Relaxed crystal structures

Mn2MoGe (Fm-3m), no spin, relaxed in r2SCAN:
{"group": "Fm-3m", "cell": {"a": 5.824}, "sites": [["Mn", "8c", 0.25, 0.25, 0.25], ["Mo", "4a", 0, 0, 0], ["Ge", "4b", 0.5, 0.5, 0.5]]}

Mn2MoGe (Fm-3m), relaxed in PBEsol:
{"group": "Fm-3m", "cell": {"a": 5.8}, "sites": [["Mn", "8c", 0.25, 0.25, 0.25], ["Mo", "4b", 0.5, 0.5, 0.5], ["Ge", "4a", 0, 0, 0]]}

MoFeGe (Pnma), relaxed in r2SCAN:
{"group": "Pnma", "cell": {"a": 6.419, "b": 3.385, "c": 7.735}, "sites": [["Mo", "4c", 0.0523, 0.25, 0.6726], ["Fe", "4c", 0.1253, 0.25, 0.0684], ["Ge", "4c", 0.7451, 0.25, 0.1278]]}

MoMnGe (Pnma), relaxed in PBEsol:
{"group": "Pnma", "cell": {"a": 6.464, "b": 3.325, "c": 7.612}, "sites": [["Mo", "4c", 0.0347, 0.25, 0.6512], ["Mn", "4c", 0.1391, 0.25, 0.0674], ["Ge", "4c", 0.7715, 0.25, 0.1382]]}

MoCrAl2Ge2 (C2), relaxed in r2SCAN:
{"group": "C2", "cell": {"a": 4.81, "b": 8.318, "c": 5.013, "beta": 118.73}, "sites": [["Mo", "2a", 0, 0, 0], ["Al", "2a", 0, 0.3319, 0], ["Ge", "2a", 0, 0.6683, 0], ["Cr", "2b", 0, 0.7475, 0.5], ["Al", "2b", 0, 0.0828, 0.5], ["Ge", "2b", 0, 0.4147, 0.5]]}

MoCrGe4 (F222), relaxed in PBEsol:
{"group": "F222", "cell": {"a": 8.338, "b": 4.712, "c": 8.733}, "sites": [["Mo", "4a", 0, 0, 0], ["Cr", "4c", 0.25, 0.25, 0.25], ["Ge", "8e", 0.3314, 0, 0], ["Ge", "8j", 0.5863, 0.25, 0.25]]}

VMoAlGe3 (C2), relaxed in r2SCAN:
{"group": "C2", "cell": {"a": 4.813, "b": 8.436, "c": 4.966, "beta": 118.11}, "sites": [["Mo", "2a", 0, 0, 0], ["Al", "2a", 0, 0.3357, 0], ["Ge", "2a", 0, 0.6709, 0], ["V", "2b", 0, 0.7487, 0.5], ["Ge", "2b", 0, 0.0846, 0.5], ["Ge", "2b", 0, 0.406, 0.5]]}

MoMnAl2Ge2 (C2), relaxed in r2SCAN:
{"group": "C2", "cell": {"a": 4.79, "b": 8.3, "c": 5.055, "beta": 119.52}, "sites": [["Mo", "2a", 0, 0, 0], ["Al", "2a", 0, 0.3306, 0], ["Ge", "2a", 0, 0.6628, 0], ["Mn", "2b", 0, 0.7374, 0.5], ["Al", "2b", 0, 0.0758, 0.5], ["Ge", "2b", 0, 0.4092, 0.5]]}

Mo2MnAlGe5 (C2), relaxed in PBEsol:
{"group": "C2", "cell": {"a": 4.688, "b": 8.193, "c": 6.674, "beta": 89.44}, "sites": [["Mn", "2a", 0, 0.5, 0], ["Al", "2a", 0, 0.1648, 0], ["Ge", "2a", 0, 0.8294, 0], ["Mo", "4c", 0.2519, 0.2512, 0.335], ["Ge", "4c", 0.2549, 0.9188, 0.3247], ["Ge", "4c", 0.2514, 0.5832, 0.3264]]}

MoCrAl2Ge2 (P3112), relaxed in r2SCAN:
{"group": "P3_112", "cell": {"a": 4.769, "c": 13.382}, "sites": [["Mo", "3a", 0.5018, 0.4982, "1/3"], ["Al", "3a", 0.1666, 0.8334, "1/3"], ["Ge", "3a", 0.8296, 0.1704, "1/3"], ["Cr", "3b", 0.5004, 0.4996, "5/6"], ["Al", "3b", 0.1636, 0.8364, "5/6"], ["Ge", "3b", 0.8388, 0.1612, "5/6"]]}

Mo2CrAl3Ge3 (Fdd2), relaxed in r2SCAN:
{"group": "Fdd2", "cell": {"a": 26.467, "b": 4.833, "c": 8.338}, "sites": [["Cr", "8a", 0, 0, 0], ["Al", "8a", 0, 0, 0.3332], ["Ge", "8a", 0, 0, 0.6682], ["Mo", "16b", 0.0826, 0.7487, 0.2507], ["Al", "16b", 0.0828, 0.7484, 0.5832], ["Ge", "16b", 0.084, 0.7516, 0.9184]]}
